Relaxed surfaces of NiRuMo2 (I4/mmm)

Miller indices refer to the conventional cell with roughly a = 3.8 Å, c = 7.6 Å. A slab's termination, or an adsorbate's site, needn't be the most stable one. Unless it was free, the lattice is the bulk crystal's, which may come from another functional.

A (112) slab (14 Mo, 7 Ni and 7 Ru atoms), relaxed in r2SCAN:
28
Lattice="4.6544 0 0 0 5.3779 0 0 0 27.7489" pbc="T T F"
Ru 1.572 0 7.344
Mo 3.924 1.356 7.379
Ni 1.594 2.689 7.362
Mo 3.924 4.022 7.379
Mo 2.32 1.336 9.432
Mo 2.32 4.042 9.432
Ni 4.638 0 9.498
Ru 4.635 2.689 9.478
Ru 3.098 0 11.675
Mo 0.777 1.342 11.695
Ni 3.102 2.689 11.678
Mo 0.777 4.036 11.695
Ni 1.547 0 13.874
Mo 3.875 1.348 13.874
Ru 1.547 2.689 13.874
Mo 3.875 4.03 13.874
Ru 4.652 0 16.074
Mo 2.318 1.342 16.054
Ni 4.647 2.689 16.071
Mo 2.318 4.036 16.054
Ni 3.112 0 18.251
Mo 0.775 1.336 18.317
Ru 3.114 2.689 18.271
Mo 0.775 4.042 18.317
Ru 1.523 0 20.405
Mo 3.825 1.356 20.37
Ni 1.501 2.689 20.387
Mo 3.825 4.022 20.37

A (110) slab (12 Mo, 6 Ni and 6 Ru atoms), relaxed in r2SCAN with the first 8 atoms held:
24
Lattice="4.6544 0 0 -1.5475 4.3896 0 0 0 29.3693" pbc="T T F"
Ni 0 0 12.668
Ru 1.553 2.195 12.668
Mo 2.327 0 14.012
Mo -0.774 2.195 14.012
Ru 0 0 15.357
Ni 1.553 2.195 15.357
Mo 2.327 0 16.701
Mo -0.774 2.195 16.701
Ru 1.553 2.195 7.448
Ni 0 0 7.475
Mo 2.327 0 8.625
Mo -0.774 2.195 8.625
Ru 0 0 9.987
Ni 1.553 2.195 10.023
Mo 2.327 0 11.318
Mo -0.774 2.195 11.318
Ru 1.553 2.195 18.035
Ni 0 0 18.065
Mo 2.327 0 19.435
Mo -0.774 2.195 19.435
Ru 0 0 20.838
Ni 1.553 2.195 20.769
Mo 2.327 0 21.971
Mo -0.774 2.195 21.971

A (001) slab (8 Mo, 4 Ni and 4 Ru atoms), relaxed in r2SCAN with the first 8 atoms held:
16
Lattice="3.8028 0 0 0 3.8028 0 0 0 27.8769" pbc="T T F"
Mo 1.901 0 11.089
Mo 0 1.901 11.089
Ni 0 0 12.989
Ru 1.901 1.901 12.989
Mo 1.901 0 14.888
Mo 0 1.901 14.888
Ru 0 0 16.788
Ni 1.901 1.901 16.788
Mo 1.901 0 7.327
Mo 0 1.901 7.327
Ru 0 0 9.134
Ni 1.901 1.901 9.194
Mo 1.901 0 18.697
Mo 0 1.901 18.697
Ni 0 0 20.433
Ru 1.901 1.901 20.46

A (111) slab (36 Mo, 18 Ni and 18 Ru atoms), relaxed in r2SCAN:
72
Lattice="5.3779 0 0 0 16.12 0 0 0 25.9871" pbc="T T F"
Ni 2.689 3.541 7.486
Ru 0 3.563 7.456
Mo 1.346 1.41 8.048
Mo 4.032 1.41 8.048
Mo 1.333 9.341 8.021
Mo 4.045 9.341 8.021
Ni 0 7.199 8.646
Ru 2.689 7.184 8.616
Ru 0 15.26 8.63
Ni 2.689 15.288 8.64
Mo 1.349 4.959 9.167
Mo 4.028 4.959 9.167
Mo 1.348 13.052 9.245
Mo 4.03 13.052 9.245
Ru 0 10.79 9.694
Ni 2.689 10.76 9.752
Ni 0 2.681 9.872
Ru 2.689 2.693 9.858
Mo 1.342 0.438 10.445
Mo 4.036 0.438 10.445
Mo 1.347 8.521 10.404
Mo 4.031 8.521 10.404
Ru 0 6.259 11.104
Ni 2.689 6.271 11.123
Ni 0 14.292 11.098
Ru 2.689 14.305 11.086
Mo 1.344 4.042 11.735
Mo 4.034 4.042 11.735
Mo 1.343 12.048 11.664
Mo 4.034 12.048 11.664
Ru 0 1.795 12.383
Ni 2.689 1.809 12.393
Ni 0 9.842 12.351
Ru 2.689 9.828 12.362
Mo 1.341 7.608 12.994
Mo 4.037 7.608 12.994
Mo 1.343 15.668 12.994
Mo 4.035 15.668 12.994
Ni 0 5.374 13.636
Ru 2.689 5.388 13.625
Ru 0 13.421 13.604
Ni 2.689 13.407 13.594
Mo 1.343 3.168 14.323
Mo 4.034 3.168 14.323
Mo 1.344 11.174 14.252
Mo 4.034 11.174 14.252
Ni 0 0.924 14.889
Ru 2.689 0.911 14.901
Ni 2.689 8.945 14.864
Ru 0 8.957 14.883
Mo 1.342 14.778 15.542
Mo 4.036 14.778 15.542
Mo 1.347 6.695 15.583
Mo 4.031 6.695 15.583
Ni 0 12.535 16.115
Ru 2.689 12.523 16.13
Ni 2.689 4.456 16.235
Ru 0 4.426 16.294
Mo 1.348 2.164 16.742
Mo 4.03 2.164 16.742
Mo 1.349 10.257 16.821
Mo 4.028 10.257 16.821
Ni 0 8.017 17.341
Ni 2.689 16.048 17.347
Ru 2.689 8.032 17.371
Ru 0 16.076 17.357
Mo 1.346 13.806 17.939
Mo 4.032 13.806 17.939
Mo 1.333 5.875 17.966
Mo 4.045 5.875 17.966
Ru 0 11.653 18.531
Ni 2.689 11.675 18.501
